Relaxed point defects in NaYSe2 (R-3m)

Each is one defect in a periodic cell, named by the atoms that it adds and removes. Nearby atoms may have rearranged, and its site needn't be the most stable one. Unless it was free, the lattice is the bulk crystal's, which may come from another functional.

One interstitial Se atom (Na12Se25Y12, charge -2), loosely relaxed in r2SCAN+rVV10:
49
Lattice="-8.2269 2.3749 -6.8676 -2.0567 -8.3122 -6.8676 -10.2837 1.1875 6.8676" pbc="T T T"
Na -10.285 -5.936 -13.676
Y -10.294 -3.652 -10.087
Se -6.138 -5.934 -8.661
Se -8.208 -2.349 -8.66
Se -12.343 -2.314 -8.645
Se -10.403 -6.008 -8.512
Na -4.131 -4.815 -6.874
Na -6.237 -1.168 -6.876
Na -16.503 -4.755 -6.828
Na -12.364 -4.678 -6.821
Na -8.224 -4.749 -6.811
Na -14.343 -1.157 -6.835
Na -10.273 -1.148 -6.841
Se -14.419 -3.575 -5.055
Se -6.153 -3.551 -5.058
Se -4.122 -7.19 -4.965
Se -8.135 -7.093 -4.987
Se -10.21 -3.499 -4.988
Se -12.368 -0.014 -4.985
Se -8.287 0.025 -4.964
Se -18.561 -3.591 -4.928
Y -14.378 -6.058 -3.582
Y -3.977 -2.296 -3.625
Y -12.34 -2.441 -3.46
Y -14.456 1.219 -3.459
Y -6.109 -5.887 -3.418
Y -16.516 -2.411 -3.437
Y -8.154 -2.348 -3.416
Y -10.291 1.184 -3.406
Y -10.168 -5.869 -3.237
Y -6.25 1.222 -3.222
Se -14.47 -1.232 -1.899
Se -12.365 -4.752 -1.809
Se -10.245 -1.259 -1.844
Se -6.12 -1.22 -1.778
Se -16.467 2.357 -1.809
Se -12.384 2.445 -1.844
Se -8.101 -4.679 -1.729
Se -2.037 -1.178 -1.7
Na -12.386 -0.025 -0.758
Na -10.314 -3.603 0.039
Na -8.175 -0.058 0.045
Na -4.074 -0.011 0.025
Se -12.292 0.027 1.741
Se -8.249 -2.388 1.811
Se -12.389 -2.918 1.876
Se -14.891 1.415 1.874
Se -9.767 1.486 1.865
Y -10.376 -1.111 3.284

One interstitial Se atom (Na12Se25Y12, charge -1, atomic moments summing to 0.7 μB), loosely relaxed in r2SCAN+rVV10:
49
Lattice="-8.2269 2.3749 -6.8676 -2.0567 -8.3122 -6.8676 -10.2837 1.1875 6.8676" pbc="T T T"
Y -10.311 -3.634 -10.156
Se -6.173 -5.94 -8.671
Se -8.231 -2.377 -8.669
Se -12.338 -2.315 -8.658
Se -10.375 -5.991 -8.571
Na -4.165 -4.81 -6.871
Na -12.366 -4.653 -6.869
Na -6.246 -1.205 -6.872
Na -16.489 -4.779 -6.819
Na -8.232 -4.753 -6.812
Na -14.351 -1.163 -6.833
Na -10.281 -1.175 -6.827
Na -8.238 2.37 -6.804
Se -14.42 -3.592 -5.051
Se -4.134 -7.176 -4.98
Se -8.17 -7.089 -4.975
Se -18.572 -3.596 -4.977
Se -6.152 -3.552 -5.031
Se -10.224 -3.532 -4.975
Se -12.377 -0.019 -4.994
Se -8.28 0.008 -4.981
Y -3.984 -2.3 -3.552
Y -14.391 -5.99 -3.475
Y -16.529 -2.418 -3.459
Y -12.345 -2.434 -3.461
Y -14.452 1.212 -3.46
Y -6.125 -5.897 -3.412
Y -8.169 -2.357 -3.413
Y -10.302 1.176 -3.413
Y -6.244 1.199 -3.29
Y -10.161 -5.867 -3.201
Se -14.5 -1.249 -1.914
Se -12.367 -4.746 -1.784
Se -10.262 -1.248 -1.84
Se -6.118 -1.216 -1.79
Se -16.465 2.35 -1.783
Se -12.383 2.423 -1.839
Se -8.119 -4.688 -1.714
Se -2.042 -1.181 -1.693
Na -12.456 -0.067 -0.743
Na -10.328 -3.576 0.048
Na -8.156 -0.068 -0.001
Na -4.099 -0.004 0.038
Se -11.997 0.196 1.729
Se -8.263 -2.38 1.815
Se -9.748 1.5 1.825
Se -12.437 -2.773 1.862
Se -14.789 1.304 1.86
Y -10.323 -1.156 3.392

One interstitial Y atom (Na12Se24Y13, charge +3), loosely relaxed in r2SCAN+rVV10:
49
Lattice="-8.2269 2.3749 -6.8676 -2.0567 -8.3122 -6.8676 -10.2837 1.1875 6.8676" pbc="T T T"
Y -10.318 -3.645 -10.24
Se -6.201 -5.957 -8.758
Se -8.26 -2.392 -8.759
Se -10.337 -5.968 -8.654
Se -12.336 -2.438 -8.601
Na -4.128 -5.457 -7.012
Na -6.792 -0.845 -7.016
Na -8.243 -4.759 -6.927
Na -16.458 -4.709 -6.891
Na -20.533 -4.73 -6.843
Na -12.317 -4.742 -6.82
Na -14.449 -1.214 -6.807
Na -10.276 -1.212 -6.808
Se -8.183 -7.053 -5.069
Se -18.586 -3.606 -5.058
Se -14.408 -3.599 -5.059
Se -10.198 -3.562 -5.068
Se -12.358 -0.009 -5.076
Se -4.126 -7.187 -4.958
Se -6.12 -3.533 -4.995
Se -8.284 0.021 -4.959
Y -16.55 -2.43 -3.554
Y -12.272 -2.414 -3.564
Y -14.397 1.264 -3.562
Y -6.163 -5.983 -3.369
Y -14.324 -5.9 -3.414
Y -10.2 -5.889 -3.422
Y -8.264 -2.346 -3.37
Y -10.348 1.148 -3.41
Y -6.257 1.199 -3.373
Y -4.088 -2.36 -2.957
Se -14.419 -1.203 -2.087
Se -12.286 -4.721 -1.85
Se -16.402 2.408 -1.851
Se -8.177 -4.721 -1.819
Se -10.313 -1.239 -1.823
Se -12.398 2.374 -1.825
Se -6.224 -1.151 -1.736
Se -1.964 -1.136 -1.738
Na -11.719 0.358 -0.098
Na -10.253 -3.587 -0.019
Na -8.209 0.015 0.048
Na -4.13 0.016 0.055
Y -14.387 -1.179 0.561
Se -8.265 -2.366 1.809
Se -12.382 -2.354 1.891
Se -14.399 1.144 1.892
Se -10.199 1.237 1.909
Y -10.214 -1.143 3.452

One interstitial Y atom (Na12Se24Y13, charge +2, atomic moments summing to 0.7 μB), relaxed in r2SCAN+rVV10:
49
Lattice="-8.2269 2.3749 -6.8676 -2.0567 -8.3122 -6.8676 -10.2837 1.1875 6.8676" pbc="T T T"
Y -10.325 -3.621 -10.24
Se -6.201 -5.947 -8.747
Se -8.251 -2.397 -8.748
Se -10.325 -5.96 -8.648
Se -12.336 -2.445 -8.601
Na -4.121 -5.445 -7.009
Na -6.779 -0.848 -7.009
Na -8.239 -4.755 -6.904
Na -16.464 -4.721 -6.878
Na -20.535 -4.73 -6.841
Na -12.317 -4.732 -6.822
Na -14.421 -1.204 -6.824
Na -10.309 -1.196 -6.84
Se -8.181 -7.07 -5.059
Se -14.406 -3.601 -5.062
Se -10.214 -3.552 -5.057
Se -12.345 -0.003 -5.065
Se -4.133 -7.189 -4.964
Se -18.582 -3.604 -5.045
Se -6.154 -3.552 -5.004
Se -8.292 0.018 -4.964
Y -16.527 -2.417 -3.541
Y -12.293 -2.406 -3.541
Y -14.401 1.244 -3.543
Y -14.343 -5.925 -3.415
Y -10.202 -5.892 -3.425
Y -6.155 -5.948 -3.369
Y -8.227 -2.354 -3.372
Y -10.337 1.156 -3.398
Y -6.244 1.18 -3.37
Y -4.099 -2.366 -3.07
Se -14.418 -1.2 -2.052
Se -12.285 -4.73 -1.856
Se -16.409 2.411 -1.856
Se -8.196 -4.73 -1.798
Se -10.3 -1.239 -1.825
Se -12.393 2.384 -1.826
Se -6.228 -1.15 -1.73
Se -1.96 -1.132 -1.734
Na -11.737 0.346 -0.1
Na -10.264 -3.585 -0.009
Na -8.199 0.012 0.044
Na -4.133 -0.021 0.026
Y -14.39 -1.18 0.596
Se -8.262 -2.364 1.806
Se -12.342 -2.371 1.87
Se -14.396 1.188 1.871
Se -10.198 1.237 1.896
Y -10.247 -1.148 3.45

Se in place of one Na atom (Na11Se25Y12, charge +1), relaxed in r2SCAN+rVV10:
48
Lattice="-8.2269 2.3749 -6.8676 -2.0567 -8.3122 -6.8676 -10.2837 1.1875 6.8676" pbc="T T T"
Y -10.153 -3.509 -10.254
Se -10.283 -5.938 -8.751
Se -12.346 -2.402 -8.76
Se -6.093 -5.907 -8.66
Se -8.162 -2.32 -8.664
Na -16.502 -4.768 -6.857
Na -12.323 -4.759 -6.903
Na -8.24 -4.753 -6.892
Na -10.36 -1.298 -6.89
Se -9.323 1.741 -6.407
Se -8.223 -7.109 -5.064
Se -4.025 -6.99 -5.054
Se -10.27 -3.564 -5.062
Se -6.201 -3.579 -5.068
Se -14.383 -3.542 -5.088
Se -12.366 -0.01 -5.068
Se -8.064 0.012 -5.052
Se -18.469 -3.536 -5.001
Y -14.341 -5.86 -3.48
Y -12.337 -2.381 -3.456
Y -4.183 -2.412 -3.5
Y -14.405 1.197 -3.454
Y -10.322 1.169 -3.471
Y -10.311 -5.954 -3.422
Y -6.256 -5.927 -3.407
Y -8.261 -2.453 -3.406
Y -16.405 -2.348 -3.445
Y -6.055 1.276 -3.386
Se -12.328 -4.732 -1.859
Se -10.274 -1.169 -1.868
Se -6.2 -1.176 -1.89
Se -2.06 -1.187 -1.914
Se -16.433 2.379 -1.854
Se -12.321 2.377 -1.867
Se -8.241 -4.758 -1.805
Se -14.352 -1.162 -1.843
Na -14.306 -3.48 -0.069
Na -16.335 0.035 -0.065
Na -10.325 -3.598 0.009
Na -6.166 -3.558 -0.022
Na -12.314 0.014 -0.007
Na -8.229 0.02 -0.034
Na -4.249 -0.008 -0.021
Se -8.206 -2.374 1.781
Se -10.266 1.202 1.796
Se -12.317 -2.336 1.859
Se -14.351 1.189 1.858
Y -10.188 -1.17 3.39

Se in place of one Na atom (Na11Se25Y12, charge +3), relaxed in r2SCAN+rVV10:
48
Lattice="-8.2269 2.3749 -6.8676 -2.0567 -8.3122 -6.8676 -10.2837 1.1875 6.8676" pbc="T T T"
Y -10.276 -3.543 -10.293
Se -10.282 -5.938 -8.727
Se -6.193 -5.912 -8.733
Se -12.358 -2.398 -8.747
Se -8.215 -2.411 -8.73
Na -12.333 -4.763 -6.868
Na -8.264 -4.772 -6.897
Na -4.142 -4.703 -6.867
Na -10.315 -1.254 -6.89
Na -6.145 -1.234 -6.868
Na -16.38 -4.759 -6.848
Se -3.961 -7.225 -5.238
Se -18.663 -3.651 -5.24
Se -8.24 0.171 -5.23
Se -6.2 -3.581 -5.059
Se -8.238 -7.15 -5.012
Se -14.37 -3.562 -4.992
Se -10.314 -3.561 -5.007
Se -12.337 0.007 -5.035
Y -10.29 -5.946 -3.462
Y -4.191 -2.419 -3.483
Y -12.328 -2.301 -3.46
Y -14.337 1.168 -3.45
Y -14.42 -5.937 -3.445
Y -6.238 -5.918 -3.416
Y -8.243 -2.438 -3.419
Y -16.378 -2.332 -3.39
Y -10.274 1.191 -3.41
Y -6.152 1.178 -3.427
Se -10.26 -1.192 -1.862
Se -6.197 -1.196 -1.877
Se -12.328 2.397 -1.86
Se -8.233 -4.753 -1.836
Se -14.369 -1.173 -1.811
Se -12.33 -4.94 -1.628
Se -1.904 -1.102 -1.631
Se -16.601 2.467 -1.64
Se -12.344 -7.119 -0.005
Na -6.17 -3.563 -0.001
Na -10.258 -3.491 0.024
Na -12.305 0.02 0.027
Na -8.232 0.005 -0.004
Na -4.189 0.011 -0.026
Se -8.21 -2.354 1.874
Se -12.353 -2.342 1.862
Se -14.374 1.16 1.859
Se -10.286 1.184 1.856
Y -10.29 -1.21 3.424

Se in place of one Na atom (Na11Se25Y12, charge -1), loosely relaxed in r2SCAN+rVV10:
48
Lattice="-8.2269 2.3749 -6.8676 -2.0567 -8.3122 -6.8676 -10.2837 1.1875 6.8676" pbc="T T T"
Y -10.267 -3.54 -10.323
Se -10.262 -5.92 -8.695
Se -6.173 -5.94 -8.702
Se -12.361 -2.387 -8.711
Se -8.203 -2.384 -8.652
Na -12.336 -4.764 -6.862
Na -8.241 -4.791 -6.878
Na -16.442 -4.716 -6.839
Na -10.216 -1.444 -6.698
Se -6.232 -3.607 -5.097
Se -12.302 0.007 -5.056
Se -8.227 -7.135 -5.037
Se -4.131 -7.083 -4.974
Se -10.274 -3.639 -5
Se -18.487 -3.536 -5.017
Se -14.374 -3.507 -5.04
Se -8.208 -0.027 -5.039
Y -4.219 -2.443 -3.58
Y -14.389 -5.861 -3.451
Y -12.32 -2.328 -3.452
Y -10.236 1.206 -3.47
Y -6.186 1.207 -3.474
Y -6.18 -5.965 -3.41
Y -8.238 -2.365 -3.42
Y -16.47 -2.34 -3.418
Y -14.365 1.162 -3.445
Y -10.26 -5.972 -3.348
Se -6.181 -1.183 -1.862
Se -8.193 -4.734 -1.795
Se -12.149 -4.538 -1.798
Se -14.369 -1.201 -1.819
Se -10.26 -1.151 -1.829
Se -16.25 2.342 -1.802
Se -12.298 2.357 -1.821
Se -2.399 -1.78 -1.604
Na -14.333 -3.62 -0.007
Na -6.157 -3.506 -0.003
Na -16.446 0.032 -0.006
Na -12.303 -0.006 0.004
Na -8.231 0.001 0.013
Na -4.085 0.038 0.014
Na -10.211 -3.512 0.083
Se -14.363 1.189 1.838
Se -12.295 -2.329 1.857
Se -8.269 -2.318 1.901
Se -10.278 1.188 1.858
Y -10.323 -1.038 3.688
Se -11.181 1.274 5.566

Se in place of one Na atom (Na11Se25Y12, charge -3), loosely relaxed in r2SCAN+rVV10:
48
Lattice="-8.2269 2.3749 -6.8676 -2.0567 -8.3122 -6.8676 -10.2837 1.1875 6.8676" pbc="T T T"
Y -10.285 -3.752 -10.723
Se -10.279 -5.944 -8.729
Se -12.285 -2.426 -8.741
Se -8.26 -2.413 -8.747
Se -6.078 -6 -8.593
Na -16.51 -4.806 -6.88
Na -8.2 -4.77 -6.906
Na -12.306 -4.741 -6.897
Na -14.416 -1.224 -6.888
Na -6.242 -1.164 -6.871
Na -10.227 -1.142 -6.918
Na -4.017 -4.932 -6.841
Se -8.268 -7.135 -5.055
Se -14.397 -3.537 -5.131
Se -10.21 -3.537 -5.139
Se -12.362 0.019 -5.097
Se -6.173 -3.599 -5.019
Se -8.229 -0.015 -4.953
Se -4.575 -7.278 -4.805
Se -18.057 -3.712 -4.819
Y -12.335 -2.348 -3.58
Y -14.394 -5.935 -3.518
Y -10.314 -5.943 -3.505
Y -8.231 -2.379 -3.446
Y -4.077 -2.425 -3.426
Y -14.407 1.194 -3.434
Y -10.33 1.164 -3.376
Y -6.124 1.164 -3.385
Y -6.247 -5.933 -3.28
Y -16.379 -2.375 -3.292
Se -12.352 -4.657 -2.243
Se -2.063 -1.183 -1.879
Se -16.451 2.369 -1.885
Se -8.34 -4.738 -1.789
Se -10.294 -1.258 -1.821
Se -6.155 -1.252 -1.792
Se -14.303 -1.182 -1.799
Se -12.411 2.318 -1.698
Na -10.403 -3.744 0.022
Na -8.23 -0.053 -0.017
Na -12.332 -0.037 0.005
Na -4.077 -0.045 -0.039
Se -12.358 -5.781 0.463
Se -12.323 -2.293 1.815
Se -14.428 1.113 1.82
Se -10.29 1.14 1.75
Se -8.222 -2.408 1.853
Y -10.293 -1.196 3.459

Se in place of one Na atom (Na11Se25Y12, charge +2, atomic moments summing to 0.7 μB), relaxed in r2SCAN+rVV10:
48
Lattice="-8.2269 2.3749 -6.8676 -2.0567 -8.3122 -6.8676 -10.2837 1.1875 6.8676" pbc="T T T"
Y -10.342 -3.537 -10.28
Se -10.281 -5.934 -8.71
Se -6.187 -5.922 -8.736
Se -8.216 -2.42 -8.743
Se -12.36 -2.345 -8.682
Na -16.433 -4.771 -6.869
Na -12.336 -4.762 -6.868
Na -8.242 -4.771 -6.891
Na -10.29 -1.249 -6.879
Na -4.142 -4.733 -6.842
Se -18.707 -3.64 -5.225
Se -8.255 0.201 -5.217
Se -8.209 -7.135 -5.052
Se -4.178 -7.085 -5.02
Se -14.367 -3.58 -5.007
Se -10.297 -3.582 -5.007
Se -6.204 -3.542 -5.036
Se -12.316 -0.012 -5.049
Y -10.254 -5.997 -3.462
Y -4.186 -2.4 -3.458
Y -12.319 -2.318 -3.469
Y -14.359 1.175 -3.472
Y -14.405 -5.946 -3.441
Y -6.21 -5.926 -3.398
Y -16.384 -2.354 -3.413
Y -8.251 -2.425 -3.409
Y -10.311 1.243 -3.409
Y -6.167 1.191 -3.432
Se -10.276 -1.172 -1.861
Se -6.2 -1.174 -1.862
Se -16.39 2.331 -1.851
Se -8.252 -4.737 -1.824
Se -14.365 -1.212 -1.836
Se -12.358 2.384 -1.819
Se -12.314 -4.967 -1.642
Se -1.863 -1.113 -1.646
Se -12.344 -7.117 -0.007
Na -6.17 -3.563 -0.002
Na -10.276 -3.503 0.009
Na -16.429 -0.018 -0.026
Na -12.327 0.02 0.02
Na -8.231 0.008 -0.002
Na -4.136 0.019 -0.003
Se -8.207 -2.409 1.811
Se -10.287 1.181 1.841
Se -12.352 -2.332 1.872
Se -14.382 1.168 1.865
Y -10.226 -1.216 3.409

Se in place of one Na atom (Na11Se25Y12, charge -2, atomic moments summing to 0.7 μB), loosely relaxed in r2SCAN+rVV10:
48
Lattice="-8.2269 2.3749 -6.8676 -2.0567 -8.3122 -6.8676 -10.2837 1.1875 6.8676" pbc="T T T"
Se -10.092 -5.673 -12.503
Y -10.278 -3.685 -10.584
Se -6.242 -5.966 -8.752
Se -10.277 -5.937 -8.768
Se -12.304 -2.399 -8.751
Se -8.279 -2.42 -8.748
Na -16.365 -4.847 -6.92
Na -12.3 -4.766 -6.898
Na -8.249 -4.776 -6.882
Na -4.135 -4.794 -6.893
Na -10.313 -1.245 -6.937
Na -6.207 -1.219 -6.892
Se -4.564 -7 -5.077
Se -18.016 -3.331 -5.112
Se -8.294 -0.421 -5.073
Se -12.348 -0.005 -5.099
Se -8.308 -7.102 -5.001
Se -14.336 -3.557 -5.022
Se -10.29 -3.646 -5.009
Se -6.202 -3.59 -5
Y -6.301 1.278 -3.763
Y -10.154 1.261 -3.729
Y -12.295 -2.367 -3.453
Y -4.133 -2.378 -3.456
Y -10.346 -5.977 -3.361
Y -14.421 -5.942 -3.41
Y -14.372 1.213 -3.446
Y -6.251 -5.911 -3.312
Y -8.242 -2.458 -3.329
Y -16.346 -2.32 -3.288
Se -12.385 -4.711 -1.851
Se -2.091 -1.21 -1.866
Se -10.276 -1.113 -1.867
Se -6.18 -1.139 -1.894
Se -12.265 2.33 -1.863
Se -14.303 -1.144 -1.777
Se -16.44 2.317 -1.836
Se -8.306 -4.799 -1.714
Na -4.205 -0.011 -0.09
Na -6.172 -3.556 0.001
Na -10.325 -3.477 -0.041
Na -12.283 0.023 -0.017
Na -8.222 0.031 -0.037
Se -12.345 -2.371 1.771
Se -8.199 -2.34 1.849
Se -14.398 1.174 1.765
Se -10.307 1.173 1.839
Y -10.292 -1.197 3.462

Se in place of one Y atom (Na12Se25Y11, charge -3), relaxed in r2SCAN+rVV10:
48
Lattice="-8.2269 2.3749 -6.8676 -2.0567 -8.3122 -6.8676 -10.2837 1.1875 6.8676" pbc="T T T"
Y -10.258 -3.543 -10.307
Se -10.257 -5.917 -8.713
Se -6.127 -5.937 -8.748
Se -8.202 -2.387 -8.703
Se -12.295 -2.346 -8.722
Na -16.348 -4.66 -6.869
Na -4.2 -4.695 -6.852
Na -12.254 -4.628 -6.865
Na -8.269 -4.751 -6.795
Na -6.195 -1.315 -6.793
Na -10.265 -1.168 -6.825
Se -7.976 -7.139 -5.201
Se -10.272 -3.441 -5.078
Se -4.054 -7.102 -5.019
Se -18.474 -3.535 -5.042
Se -14.351 -3.542 -5.034
Se -6.149 -3.539 -5.022
Se -12.365 0.042 -4.997
Se -8.212 0.029 -5.01
Y -14.517 1.396 -3.465
Y -14.127 -5.939 -3.413
Y -6.244 -5.927 -3.427
Y -16.414 -2.371 -3.442
Y -12.276 -2.403 -3.423
Y -8.28 -2.448 -3.412
Y -4.091 -2.335 -3.424
Y -10.293 1.205 -3.443
Y -6.126 1.196 -3.446
Se -14.421 -1.115 -1.911
Se -8.098 -4.683 -1.765
Se -2.036 -1.193 -1.806
Se -10.262 -1.145 -1.812
Se -6.15 -1.149 -1.843
Se -12.326 2.4 -1.841
Se -12.496 -4.527 -1.649
Se -16.303 2.196 -1.428
Na -12.265 -7.018 -0.073
Na -10.251 -3.599 -0.093
Na -12.53 -0.103 -0.114
Na -6.124 -3.521 -0.006
Na -4.014 -0.002 -0.02
Na -8.174 0.105 0.084
Se -10.593 1.196 1.366
Se -12.35 -2.37 1.836
Se -8.232 -2.374 1.799
Se -14.358 1.207 1.869
Y -10.256 -1.154 3.414
Se -8.99 1.168 3.377

Se in place of one Y atom (Na12Se25Y11, charge -5), loosely relaxed in r2SCAN+rVV10:
48
Lattice="-8.2269 2.3749 -6.8676 -2.0567 -8.3122 -6.8676 -10.2837 1.1875 6.8676" pbc="T T T"
Y -10.254 -3.506 -10.275
Se -6.182 -5.895 -8.75
Se -10.316 -5.918 -8.655
Se -12.294 -2.356 -8.668
Se -8.222 -2.384 -8.724
Na -16.553 -4.732 -6.974
Na -4.127 -4.759 -6.867
Na -8.295 -4.756 -6.773
Na -10.224 -1.129 -6.839
Na -12.284 -4.759 -6.742
Na -6.225 -1.571 -6.723
Se -7.59 -7.145 -5.419
Se -14.419 -3.521 -5.089
Se -10.259 -3.395 -5.094
Se -3.963 -7.138 -4.984
Se -18.511 -3.556 -5.027
Se -6.129 -3.583 -4.951
Se -12.374 0.028 -4.985
Se -8.253 0.006 -4.925
Se -10.271 -7.078 -3.808
Y -14.335 -5.902 -3.501
Y -12.313 -2.435 -3.451
Y -16.466 -2.316 -3.461
Y -14.649 1.577 -3.468
Y -6.231 -5.959 -3.424
Y -8.291 -2.457 -3.365
Y -4.064 -2.358 -3.394
Y -10.343 1.189 -3.409
Y -6.19 1.194 -3.382
Se -14.43 -1.187 -1.953
Se -12.479 -4.66 -1.781
Se -10.312 -1.174 -1.792
Se -6.15 -1.158 -1.8
Se -1.973 -1.159 -1.842
Se -12.377 2.416 -1.83
Se -8.088 -4.669 -1.734
Se -16.448 1.816 -1.231
Na -12.185 -7.074 -0.116
Na -10.314 -3.602 -0.082
Na -12.684 -0.1 -0.145
Na -3.816 -0.11 -0.102
Na -6.139 -3.495 0.026
Na -8.232 0.268 0.279
Se -10.914 1.115 1.436
Se -8.259 -2.396 1.76
Se -12.335 -2.357 1.875
Se -14.516 1.168 1.926
Y -10.013 -0.801 3.413

Se in place of one Y atom (Na12Se25Y11, charge -4, atomic moments summing to 0.6 μB), relaxed in r2SCAN+rVV10:
48
Lattice="-8.2269 2.3749 -6.8676 -2.0567 -8.3122 -6.8676 -10.2837 1.1875 6.8676" pbc="T T T"
Y -10.267 -3.511 -10.297
Se -6.181 -5.892 -8.765
Se -10.307 -5.918 -8.69
Se -12.309 -2.359 -8.699
Se -8.229 -2.361 -8.74
Na -16.518 -4.699 -6.949
Na -4.124 -4.748 -6.875
Na -12.296 -4.729 -6.79
Na -8.282 -4.747 -6.816
Na -10.254 -1.152 -6.844
Na -6.214 -1.554 -6.73
Se -7.765 -7.161 -5.38
Se -14.418 -3.518 -5.089
Se -10.26 -3.436 -5.099
Se -4.028 -7.125 -4.999
Se -6.138 -3.595 -4.981
Se -18.512 -3.542 -5.039
Se -12.372 0.033 -4.996
Se -8.251 0.005 -4.965
Y -14.324 -5.897 -3.501
Y -12.3 -2.439 -3.457
Y -16.455 -2.314 -3.462
Y -6.259 -5.952 -3.434
Y -8.285 -2.459 -3.388
Y -4.076 -2.358 -3.415
Y -10.331 1.186 -3.425
Y -6.184 1.191 -3.417
Y -14.592 1.465 -3.439
Se -14.409 -1.169 -1.93
Se -12.485 -4.664 -1.786
Se -10.296 -1.174 -1.81
Se -6.152 -1.156 -1.835
Se -1.998 -1.154 -1.847
Se -12.376 2.409 -1.833
Se -8.08 -4.657 -1.738
Se -16.478 1.873 -1.246
Na -12.268 -7.05 -0.071
Na -10.308 -3.6 -0.094
Na -12.573 -0.077 -0.114
Na -3.901 -0.069 -0.095
Na -6.129 -3.489 0.008
Na -8.222 0.227 0.25
Se -10.739 1.135 1.49
Se -8.249 -2.369 1.771
Se -12.32 -2.346 1.865
Se -14.475 1.178 1.878
Y -10.071 -0.888 3.424
Se -8.173 1.169 3.441

Na in place of one Se atom (Na13Se23Y12, charge +1), loosely relaxed in r2SCAN+rVV10:
48
Lattice="-8.2269 2.3749 -6.8676 -2.0567 -8.3122 -6.8676 -10.2837 1.1875 6.8676" pbc="T T T"
Y -10.292 -3.573 -10.34
Se -6.181 -5.975 -8.686
Se -12.33 -2.383 -8.731
Se -8.265 -2.367 -8.686
Na -10.296 -5.949 -7.402
Na -16.5 -4.736 -6.893
Na -10.285 -1.181 -6.889
Na -12.756 -4.527 -6.843
Na -7.84 -4.531 -6.823
Se -8.26 -7.11 -5.14
Se -4.106 -7.12 -5.066
Se -10.289 -3.597 -5.137
Se -12.344 0 -5.069
Se -8.22 0.005 -5.064
Se -18.517 -3.566 -5.026
Se -14.471 -3.527 -4.997
Se -6.088 -3.514 -5.019
Y -14.389 -5.941 -3.457
Y -10.279 -5.934 -3.462
Y -6.167 -5.938 -3.489
Y -12.347 -2.377 -3.459
Y -8.227 -2.372 -3.488
Y -14.405 1.184 -3.46
Y -10.278 1.192 -3.508
Y -6.181 1.185 -3.473
Y -16.491 -2.397 -3.371
Y -4.072 -2.349 -3.415
Se -12.329 -4.749 -1.868
Se -8.219 -4.745 -1.877
Se -10.277 -1.177 -1.881
Se -6.174 -1.174 -1.863
Se -16.446 2.384 -1.866
Se -12.331 2.375 -1.883
Se -14.385 -1.179 -1.841
Se -2.022 -1.17 -1.842
Na -12.318 -7.116 -0.014
Na -14.34 -3.559 -0.029
Na -10.298 -3.609 -0.025
Na -6.186 -3.571 -0.025
Na -8.238 -0.472 0.03
Na -16.423 0.048 -0.026
Na -12.343 -0.001 -0.029
Na -4.103 -0.008 -0.023
Se -10.252 1.205 1.734
Se -12.315 -2.381 1.816
Se -14.389 1.214 1.814
Se -8.234 -2.46 1.871
Y -10.281 -1.178 3.413

Na in place of one Se atom (Na13Se23Y12, charge +3), loosely relaxed in r2SCAN+rVV10:
48
Lattice="-8.2269 2.3749 -6.8676 -2.0567 -8.3122 -6.8676 -10.2837 1.1875 6.8676" pbc="T T T"
Y -10.281 -3.331 -10.531
Se -6.241 -6.005 -8.705
Se -12.285 -2.423 -8.748
Se -8.322 -2.405 -8.703
Na -16.475 -4.725 -6.914
Na -12.861 -4.479 -6.85
Na -10.287 -1.207 -6.911
Na -10.29 -5.939 -6.764
Na -7.752 -4.483 -6.806
Se -12.456 -0.066 -5.169
Se -8.269 -7.109 -5.126
Se -10.29 -3.607 -5.124
Se -4.066 -7.145 -5.028
Se -18.561 -3.59 -4.991
Se -14.505 -3.543 -4.972
Se -6.058 -3.495 -4.997
Se -8.218 0.05 -5.025
Y -10.496 1.065 -3.708
Y -5.965 1.077 -3.665
Y -6.159 -5.926 -3.496
Y -12.387 -2.413 -3.451
Y -8.216 -2.373 -3.495
Y -14.455 1.162 -3.451
Y -14.347 -5.936 -3.425
Y -10.258 -5.92 -3.354
Y -16.499 -2.4 -3.355
Y -4.061 -2.346 -3.381
Se -8.19 -4.729 -1.857
Se -10.274 -1.125 -1.931
Se -6.183 -1.117 -1.887
Se -12.285 2.353 -1.932
Se -12.333 -4.736 -1.822
Se -14.394 -1.187 -1.836
Se -2.013 -1.166 -1.821
Se -16.436 2.375 -1.825
Na -12.285 0.03 -0.109
Na -12.328 -7.122 -0.013
Na -10.274 -3.588 -0.046
Na -6.233 -3.594 -0.046
Na -14.368 -3.541 -0.039
Na -8.241 -0.579 0.013
Na -16.42 0.014 -0.039
Na -4.126 0.003 -0.048
Se -12.313 -2.252 1.744
Se -14.275 1.15 1.743
Se -10.223 1.223 1.758
Se -8.266 -2.475 1.892
Y -10.257 -1.145 3.442

Na in place of one Se atom (Na13Se23Y12, charge +2, atomic moments summing to 0.3 μB), loosely relaxed in r2SCAN+rVV10:
48
Lattice="-8.2269 2.3749 -6.8676 -2.0567 -8.3122 -6.8676 -10.2837 1.1875 6.8676" pbc="T T T"
Y -10.285 -3.475 -10.408
Se -6.2 -5.985 -8.695
Se -12.318 -2.395 -8.74
Se -8.285 -2.377 -8.694
Na -10.289 -5.937 -7.018
Na -16.49 -4.736 -6.903
Na -12.803 -4.504 -6.855
Na -10.284 -1.189 -6.9
Na -7.792 -4.499 -6.822
Se -8.272 -7.104 -5.148
Se -4.089 -7.131 -5.05
Se -10.291 -3.612 -5.147
Se -12.374 -0.017 -5.105
Se -18.535 -3.576 -5.013
Se -14.487 -3.533 -4.993
Se -6.07 -3.505 -5.014
Se -8.219 0.024 -5.049
Y -10.368 1.139 -3.577
Y -6.167 -5.931 -3.496
Y -12.365 -2.392 -3.463
Y -8.22 -2.377 -3.497
Y -6.093 1.142 -3.54
Y -14.425 1.174 -3.463
Y -14.374 -5.939 -3.45
Y -10.266 -5.928 -3.415
Y -16.495 -2.397 -3.369
Y -4.066 -2.347 -3.401
Se -12.332 -4.744 -1.858
Se -8.205 -4.738 -1.867
Se -10.278 -1.167 -1.905
Se -6.177 -1.159 -1.872
Se -16.443 2.378 -1.858
Se -12.32 2.366 -1.905
Se -14.39 -1.184 -1.846
Se -2.014 -1.165 -1.838
Na -12.328 0.003 -0.064
Na -12.322 -7.117 -0.016
Na -14.351 -3.553 -0.037
Na -10.289 -3.601 -0.033
Na -6.196 -3.577 -0.027
Na -8.245 -0.52 0.014
Na -16.423 0.033 -0.036
Na -4.113 0.001 -0.036
Se -10.235 1.216 1.727
Se -12.318 -2.345 1.794
Se -14.358 1.192 1.792
Se -8.246 -2.466 1.875
Y -10.272 -1.167 3.418
